Relaxed structures: amorphous Al41Si30B17Sr12 oxide

A learned potential made each cell by melting and quenching, and DFT then relaxed it at 0 K.

A cell of the glass, with its volume free (Al16B6O62Si12Sr5), relaxed in r2SCAN+rVV10:
101
Lattice="10.9416 0 0 0 10.9416 0 0 0 10.9416" pbc="T T T"
O 4.306 1.641 0.038
Al 5.173 0.133 0.106
Al 10.906 1.445 0.092
O 0.41 3.187 0.225
Si 8.174 0.673 0.272
Si 5.771 4.732 0.278
O 9.069 10.334 0.268
O 3.118 7.972 0.513
O 6.392 3.431 1.053
Al 9.202 8.862 1.107
O 5.253 5.849 1.258
O 10.137 5.001 1.538
O 0.569 0.802 1.556
Si 0.451 3.904 1.686
O 5.264 10.504 1.698
O 7.611 0.909 1.839
O 1.887 4.563 1.888
B 2.838 8.001 1.888
O 7.642 8.939 2.161
Sr 3.783 2.931 2.264
O 10.365 8.987 2.299
Al 7.104 2.575 2.4
O 8.086 6.293 2.387
O 1.965 8.916 2.365
Al 6.664 10.383 2.619
Si 9.057 5.072 2.769
O 3.345 7.097 2.774
O 10.863 2.996 2.924
Al 4.905 6.319 2.876
O 8.286 3.67 3.009
Al 0.617 1.234 3.208
Si 7.602 7.633 3.223
Si 0.635 8.976 3.304
O 5.936 1.899 3.525
O 6.066 7.42 3.601
O 4.715 4.777 3.694
O 2.196 1.98 3.816
O 9.953 5.257 4.127
O 0.819 10.41 4.125
O 0.432 7.728 4.335
O 8.731 7.981 4.273
O 6.245 10.588 4.407
B 5.741 0.989 4.536
Sr 1.86 5.836 4.565
O 10.47 1.459 4.73
Al 10.241 3.299 4.67
Al 9.84 6.88 5.053
Si 2.121 2.624 5.343
O 0.876 3.686 5.39
Al 4.676 4.654 5.421
Al 0.506 0.311 5.669
O 5.095 1.289 5.665
O 3.384 3.54 5.746
O 8.83 3.387 5.822
O 4.23 6.303 5.818
O 8.141 6.198 5.877
O 4.289 8.732 6.005
Al 5.828 9.541 6.073
B 3.773 7.522 6.24
O 1.879 1.299 6.261
O 6.047 3.91 6.288
O 7.06 8.348 6.299
O 10.721 6.382 6.48
B 7.276 7.086 6.553
Al 7.527 4.796 6.77
Al 5.756 2.248 6.946
O 2.488 7.406 6.852
O 0.187 10.416 7.156
O 7.417 1.594 7.331
Si 8.729 2.603 7.251
O 6.637 6.282 7.54
O 5.883 10.442 7.545
O 10.031 1.806 7.697
O 8.198 3.876 8.117
Si 10.658 6.293 8.071
B 2.022 7.798 8.068
Si 10.292 0.272 8.302
Al 7.203 0.075 8.436
Sr 2.665 0.325 8.364
O 5.024 2.214 8.495
O 8.857 10.558 8.532
O 9.255 6.985 8.576
O 0.989 7.164 8.678
O 10.857 4.89 8.797
O 2.635 8.755 8.841
Al 6.298 6.827 9.207
O 2.587 2.717 9.271
O 4.65 7.272 9.454
O 0.339 0.527 9.566
O 7.426 8.08 9.604
Si 4.1 2.675 9.734
B 8.714 7.627 9.697
Si 3.752 8.47 10.044
Sr 1.953 4.92 10.056
O 6.77 5.372 10.127
O 4.355 9.953 10.053
O 6.827 0.475 10.232
Sr 9.08 4.399 10.277
O 4.446 4.152 10.396
O 9.113 1.916 10.818
O 9.397 7.599 10.87

A cell of the glass, with its volume free (Al15B7O59Si11Sr4), relaxed in r2SCAN+rVV10:
96
Lattice="11.0167 0 0 0 11.0167 0 0 0 11.0167" pbc="T T T"
Si 8.013 0.273 0.046
Si 10.693 4.73 0.189
O 4.191 9.259 0.216
Sr 0.686 1.044 0.647
O 9.465 10.726 0.659
Si 3.808 10.749 0.883
O 7.574 1.494 0.99
O 6.663 7.622 0.986
O 0.404 3.496 1.065
O 10.226 5.835 1.264
O 3.041 2.782 1.435
O 5.427 2.778 1.436
O 10.522 8.731 1.372
B 9.463 9.53 1.405
O 5.108 0.087 1.667
O 2.738 5.498 1.716
Al 1.871 4.005 1.88
O 2.466 10.654 1.855
B 4.235 2.972 2.106
Si 6.81 2.246 2.219
Al 10.646 7.205 2.229
O 8.345 9.324 2.182
Si 7.162 8.213 2.396
B 2.594 6.533 2.538
O 7.64 3.471 2.784
O 1.328 7.135 2.76
O 5.947 8.929 3.157
B 2.634 10.393 3.251
O 6.477 1.201 3.434
O 4.256 3.38 3.392
O 7.716 7.027 3.395
O 3.48 7.124 3.433
Al 5.5 10.66 3.372
O 1.561 3.945 3.673
O 10.004 7.503 3.873
O 1.584 9.74 3.858
O 3.774 10.663 3.879
Al 2.098 8.065 4.127
O 9.798 4.392 4.286
B 8.777 7.127 4.349
Al 8.202 3.628 4.434
Al 3.107 3.639 4.628
Si 0.247 4.1 4.787
Sr 5.63 6.815 4.887
O 6.184 10.578 5.089
O 8.342 2.09 5.197
O 6.787 4.418 5.322
Al 6.928 1.149 5.397
O 0.342 2.551 5.377
O 2.706 2.087 5.505
O 8.452 6.952 5.64
O 1.741 7.835 5.749
B 1.382 1.844 5.84
O 5.398 2.154 5.819
O 4.089 4.482 5.825
O 0.938 5.116 5.778
Sr 10.842 9.375 5.924
Si 5.609 3.76 6.192
B 5.505 9.966 6.158
Al 4.035 1.241 6.554
O 5.957 8.766 6.554
O 4.393 10.584 6.622
O 1.152 0.842 6.757
Al 1.121 6.555 6.768
O 7.151 0.655 7.174
O 5.137 6.445 7.267
Al 9.072 6.726 7.333
O 10.689 7.443 7.27
O 9.797 0.54 7.586
O 9.548 5.091 7.715
O 5.451 3.873 7.781
Al 4.09 5.184 7.807
O 2.378 5.958 7.84
Al 6.161 7.669 7.903
Si 0.16 1.27 8.035
Si 8.331 1.208 8.053
O 8.374 2.83 8.13
O 3.527 1.577 8.171
O 10.949 2.842 8.309
O 7.8 7.399 8.288
Si 9.595 3.795 8.601
O 2.932 9.633 8.875
Al 2.734 0.319 9.054
O 0.975 0.629 9.277
O 5.239 8.212 9.384
O 3.718 4.74 9.518
O 8.382 0.867 9.635
Al 2.321 5.778 9.622
Si 3.63 8.54 9.779
Sr 4.895 2.788 9.928
O 9.56 4.05 10.228
O 0.825 5.271 10.237
O 2.756 7.333 10.244
O 3.312 0.668 10.689
O 6.942 10.151 10.793
Al 5.995 8.757 10.916

A cell of the glass, with its volume free (Al16B6O60Si11Sr5), relaxed in r2SCAN+rVV10:
98
Lattice="10.8111 0 0 0 10.8111 0 0 0 10.8111" pbc="T T T"
O 3.325 0.159 0.009
Si 4.724 6.667 0.057
Al 3.777 1.829 0.238
O 5.467 2.29 0.166
O 8.409 1.082 0.313
O 1.623 4.745 0.325
O 1.667 9.022 0.256
Al 9.995 0.468 0.737
O 7.283 3.666 0.829
B 8.493 4.338 0.782
B 6.629 10.181 0.864
Al 6.919 1.879 1.314
O 10.053 9.462 1.347
O 4.196 7.326 1.447
Si 8.683 8.425 1.369
O 5.935 0.298 1.558
B 1.821 4.466 1.636
Si 0.831 8.827 1.588
O 7.412 9.359 1.662
O 9.42 4.101 1.781
O 3.355 1.928 1.982
O 1.375 3.257 2.237
O 10.328 1.07 2.342
O 0.73 7.446 2.313
O 8.826 7.262 2.423
O 2.405 5.272 2.532
B 2.207 2.244 2.605
O 5.261 5.077 2.652
Al 3.905 6.125 2.703
O 1.44 9.944 2.659
O 7.656 1.868 2.9
Sr 4.061 10.386 2.869
Si 0.619 0.35 3.368
Si 9.397 4.168 3.385
Al 10.254 7.03 3.41
Al 9.021 1.151 3.718
O 1.774 1.426 3.682
O 10.382 5.337 3.92
O 7.925 4.551 4.015
Al 6.182 4.891 4.028
O 9.567 2.799 4.273
O 3.686 6.62 4.412
O 10.242 10.714 4.37
O 5.95 3.238 4.73
O 10.048 7.938 4.847
O 5.073 8.788 4.917
O 4.758 0.835 4.999
Al 7.707 2.861 4.964
Sr 1.795 4.596 5.004
O 6.257 6.323 5.067
O 7.894 1.059 5.231
Si 4.893 7.204 5.34
Si 4.813 2.38 5.611
O 3.461 3.162 5.574
Al 10.376 9.352 5.847
Al 5.157 10.234 5.953
O 1.19 10.005 6.123
B 7.939 0.042 6.208
Sr 8.631 6.175 6.213
O 0.396 3.269 6.59
O 7.861 3.558 6.613
O 6.786 10.243 6.649
O 9.159 10.443 6.598
O 4.643 6.95 6.943
O 5.586 2.252 7.07
O 4.061 9.821 7.221
O 0.092 5.51 7.299
Al 2.366 9.462 7.279
O 10.193 8.271 7.368
O 2.121 7.678 7.523
B 0.345 4.148 7.583
Sr 0.136 1.141 7.727
Si 6.932 2.88 7.786
Al 0.561 7.049 8.001
Al 3.415 6.646 8.162
O 7.755 1.611 8.43
O 8.142 7.357 8.44
O 2.593 5.2 8.62
Sr 5.839 8.669 8.551
O 1.779 10.29 8.702
O 0.573 3.703 8.909
O 6.54 4.001 8.883
Si 9.468 8.372 8.957
O 9.233 9.998 9.229
O 10.735 7.497 9.547
Al 7.927 0.331 9.566
O 4.009 7.416 9.601
Si 1.99 4.108 9.672
O 2.878 2.795 9.925
Al 7.874 6.552 10.015
O 6.638 10.152 10.285
Si 1.901 10.452 10.283
Al 5.872 3.928 10.489
O 6.297 6.944 10.545
O 0.634 0.626 10.649
O 8.719 5.192 10.591
O 8.665 7.988 10.654
O 4.588 5.057 10.765

A cell of the glass, with its volume free (Al15B7O61Si12Sr4), relaxed in r2SCAN+rVV10:
99
Lattice="10.8301 0 0 0 10.8301 0 0 0 10.8301" pbc="T T T"
O 3.134 2.702 0.096
O 2.714 8.72 0.164
Si 1.301 9.444 0.449
O 0.022 8.527 0.505
Sr 5.281 4.514 0.956
Si 3.692 7.693 0.99
Al 9.149 8.928 0.984
O 5.141 8.442 1.286
O 9.353 4.875 1.384
O 7.412 9.345 1.387
O 6.925 5.99 1.856
O 1.47 10.265 1.899
O 9.193 7.44 2.086
Sr 3.498 1.403 2.23
Si 8.464 5.993 2.189
O 2.996 7.263 2.379
O 10.139 2.123 2.656
Al 6.229 9.111 2.711
O 9.633 9.812 2.672
O 4.689 3.437 2.998
O 7.79 1.567 3.09
Si 0.377 9.944 3.088
O 5.734 10.808 3.1
B 9.067 1.894 3.468
O 0.531 8.376 3.566
Al 1.932 7.392 3.74
Al 9.243 8.256 3.72
O 8.886 5.815 3.813
O 2.022 2.36 3.892
O 7.447 8.317 3.883
Si 6.663 0.896 4.049
Al 0.303 1.96 4.141
O 5.066 8.496 4.07
O 6.921 4.147 4.197
O 0.585 0.143 4.276
Si 5.409 3.509 4.423
O 1.639 5.944 4.601
O 9.439 1.927 4.821
O 5.8 1.985 4.876
Si 7.981 5.082 4.903
B 4.151 7.938 4.868
O 2.855 8.359 5.096
B 2.251 1.921 5.191
Al 6.424 7.749 5.21
O 7.351 0.046 5.281
O 3.345 1.198 5.514
O 9.551 8.333 5.486
O 4.661 6.882 5.579
O 4.755 4.261 5.693
O 7.133 6.167 5.83
B 1.348 5.731 5.902
O 1.125 2.093 5.995
O 8.954 4.37 5.988
Sr 10.207 0.247 6.431
O 0.273 6.332 6.538
Al 3.889 5.542 6.555
O 6.396 8.796 6.594
O 2.211 4.962 6.667
Si 10.482 7.832 6.707
Si 6.89 10.31 6.729
O 0.84 8.943 6.901
Al 2.559 8.677 6.967
Al 3.934 0.808 7.065
B 8.636 3.678 7.095
Al 6.606 5.525 7.445
O 5.651 0.333 7.462
O 7.325 3.845 7.641
O 3.504 9.993 7.646
O 9.571 2.936 7.722
O 8.186 10.481 7.698
O 3.105 7.231 7.766
O 4.958 5.572 8.044
O 9.661 7.869 8.102
O 3.397 2.026 8.235
Sr 1.304 3.288 8.218
O 7.425 6.509 8.521
O 10.502 1.231 8.961
Al 4.266 6.936 9.046
Al 4.925 10.075 8.984
B 9.535 2.333 9.086
Si 8.747 7.087 9.173
O 8.176 1.823 9.34
Al 6.973 3.087 9.272
Al 8.045 0.056 9.398
O 5.222 8.355 9.429
Si 3.964 1.941 9.8
O 5.416 2.715 9.757
O 9.614 5.85 9.784
B 10.615 0.226 9.922
O 6.526 10.307 9.881
O 4.124 0.361 10.091
O 10.006 3.294 10.053
O 1.043 10.631 10.175
O 8.202 8.101 10.331
O 7.556 4.242 10.408
O 9.444 10.525 10.438
Si 9.137 4.551 10.655
O 3.96 6.456 10.756
Al 6.49 8.759 10.795

A cell of the glass, with its volume free (Al16B6O60Si11Sr5), relaxed in r2SCAN+rVV10:
98
Lattice="10.8941 0 0 0 10.8941 0 0 0 10.8941" pbc="T T T"
Si 8.543 1.215 0.285
Al 6.83 3.813 0.401
O 10.033 1.544 0.505
Al 8.403 6.631 0.553
Al 5.28 7.726 0.689
O 1.633 8.804 0.804
Si 7.516 9.957 0.798
O 6.032 9.38 0.888
Sr 1.064 0.425 1.105
O 4.317 2.436 1.12
O 8.67 8.844 1.198
Si 3.306 3.826 1.263
O 3.66 0.308 1.578
O 7.673 0.543 1.621
O 1.986 3.114 1.9
O 6.977 3.892 2.095
B 4.244 1.416 2.162
O 8.459 6.092 2.196
O 4.175 4.694 2.261
O 4.691 7.474 2.291
Al 1.493 7.99 2.347
Si 9.5 8.976 2.694
O 10.658 7.848 2.782
O 10.33 10.378 2.812
O 2.091 6.469 2.939
B 1.197 2.808 3
Si 7.71 5.004 3.079
Al 3.807 6.162 3.1
O 4.833 1.386 3.335
O 1.085 1.481 3.315
Sr 4.802 9.674 3.281
O 2.308 9.024 3.553
Sr 7.006 2.025 3.719
O 0.502 3.784 3.65
O 8.255 8.849 3.679
O 8.643 4.045 3.997
O 6.6 5.666 4.032
Al 0.094 0.308 4.285
Sr 0.168 6.242 4.606
Al 10.086 3.428 4.74
O 4.374 5.821 4.759
O 9.918 1.698 4.944
B 5.622 5.382 4.961
Si 2.138 9.185 5.163
O 9.434 10.443 5.317
Al 8.219 9.047 5.442
O 6.38 9.302 5.424
O 1.246 10.48 5.385
B 8.947 0.807 5.481
O 3.738 9.328 5.633
O 7.723 1.186 5.814
O 9.002 7.431 5.922
O 6 4.565 6.045
O 1.532 7.889 5.994
O 10.477 4.31 6.16
Si 5.157 8.984 6.406
O 5.192 7.419 6.839
B 6.488 4.046 7.187
O 8.391 9.308 7.358
Si 8.947 7.794 7.513
O 2.875 0.813 7.742
O 6.016 2.822 7.667
Al 10.546 3.494 7.678
B 4.496 6.629 7.681
Al 1.611 7.51 7.736
O 5.097 9.882 7.742
O 3.135 6.443 7.782
Sr 7.224 0.495 8.064
O 1.115 2.78 8.062
O 7.368 4.656 8.064
O 10.547 7.384 8.088
O 9.159 2.555 8.189
Al 3.489 10.249 8.358
O 3.602 3.252 8.519
Si 2.411 2.093 8.606
O 8.057 7.051 8.605
O 2.28 8.9 8.58
O 5.105 5.983 8.727
Si 5.082 2.867 9.028
O 10.156 4.802 8.95
Al 8.565 3.807 9.224
Al 6.831 6.001 9.264
Si 10.677 6.291 9.413
O 1.42 6.43 9.38
O 5.193 1.373 9.646
Al 3.234 5.867 9.642
O 5.595 3.956 10.114
O 3.687 10.144 10.126
O 2.389 1.606 10.177
O 8.075 10.719 10.318
Al 2.687 8.711 10.356
O 7.761 2.501 10.523
O 7.965 4.985 10.5
O 3.84 7.378 10.519
O 9.974 6.812 10.725
Al 3.905 0.887 10.775
O 2.986 4.599 10.792
O 6.681 6.945 10.873

A cell of the glass, with its volume free (Al15B7O59Si11Sr4), relaxed in r2SCAN+rVV10:
96
Lattice="11.0368 0 0 0 11.0368 0 0 0 11.0368" pbc="T T T"
O 2.036 4.932 0.029
O 9.603 9.922 0.021
O 7.94 0.63 0.237
O 3.858 6.933 0.249
O 6.417 3.976 0.255
Al 5.157 2.769 0.47
Al 9.96 8.245 0.469
O 5.364 9.569 0.581
O 1.206 2.494 0.728
O 9.042 3.396 0.662
B 5.364 10.823 0.741
O 5.202 1.018 0.921
Si 7.669 3.926 1.261
O 3.88 3.451 1.412
Al 2.161 3.837 1.395
Si 7.302 6.889 1.426
Al 9.116 0.104 1.482
O 10.513 1.043 1.542
O 0.267 8.081 1.542
B 0.585 1.756 1.732
O 8.576 7.903 1.658
O 7.87 5.442 1.838
O 6.019 7.251 2.353
O 6.912 3.078 2.466
O 1.192 1.856 2.949
O 1.856 4.641 2.898
B 0.374 7.813 2.88
O 8.634 10.358 2.899
Sr 4.475 5.155 3.238
Al 8.9 8.726 3.28
O 1.475 7.124 3.403
O 10.432 8.137 3.767
Al 5.915 8.225 3.798
O 5.619 9.907 3.853
Si 6.815 2.585 3.995
O 6.313 1.078 4.073
Si 1.412 5.654 4.079
O 7.609 8.175 4.386
B 6.294 10.84 4.545
Al 0.934 1.633 4.592
O 8.264 2.817 4.602
O 4.865 7.206 4.744
O 5.636 3.404 4.806
O 0.07 5.327 4.916
O 2.616 5.397 5.183
O 1.558 0.176 5.408
O 10.601 2.09 5.517
O 2.218 2.533 5.523
O 7.002 10.561 5.742
O 4.186 1.032 6.04
Si 9.143 2.622 5.952
Al 7.808 8.953 5.957
B 4.648 7.408 6.076
Al 5.017 2.526 6.223
O 9.472 9.424 6.196
Si 2.613 1.011 6.328
Al 2.354 4.083 6.288
Al 10.081 5.556 6.275
O 9.297 7.118 6.513
O 9.192 4.111 6.617
O 4.495 8.654 6.616
B 10.016 8.302 6.761
O 8.603 1.424 6.88
O 4.763 6.312 6.904
O 3.999 3.819 7.045
O 6.94 8.307 7.318
Sr 10.759 0.139 7.388
Al 7.17 0.466 7.442
O 6.223 2.156 7.46
O 1.366 4.019 7.706
O 11.03 8.416 7.658
O 2.095 1.021 7.836
Si 4.608 5.115 7.918
Si 5.533 9.051 7.851
O 10.815 5.702 7.969
O 5.73 10.613 8.051
B 0.245 4.431 8.37
O 6.097 4.633 8.38
O 8.24 10.597 8.666
Sr 7.833 6.526 8.775
Si 6.354 3.044 8.878
Al 0.19 7.199 8.921
O 3.635 5.333 9.147
O 5.125 8.214 9.15
O 7.878 2.924 9.284
O 10.728 3.723 9.346
Sr 2.309 2.618 9.563
O 1.755 7.116 9.584
O 10.001 1.154 9.695
O 5.028 2.576 9.727
O 9.886 7.318 10.043
Si 8.862 0.032 10.058
Al 9.437 2.792 10.095
Si 2.793 6.155 10.345
Al 5.187 7.953 10.835
O 6.772 7.1 10.952
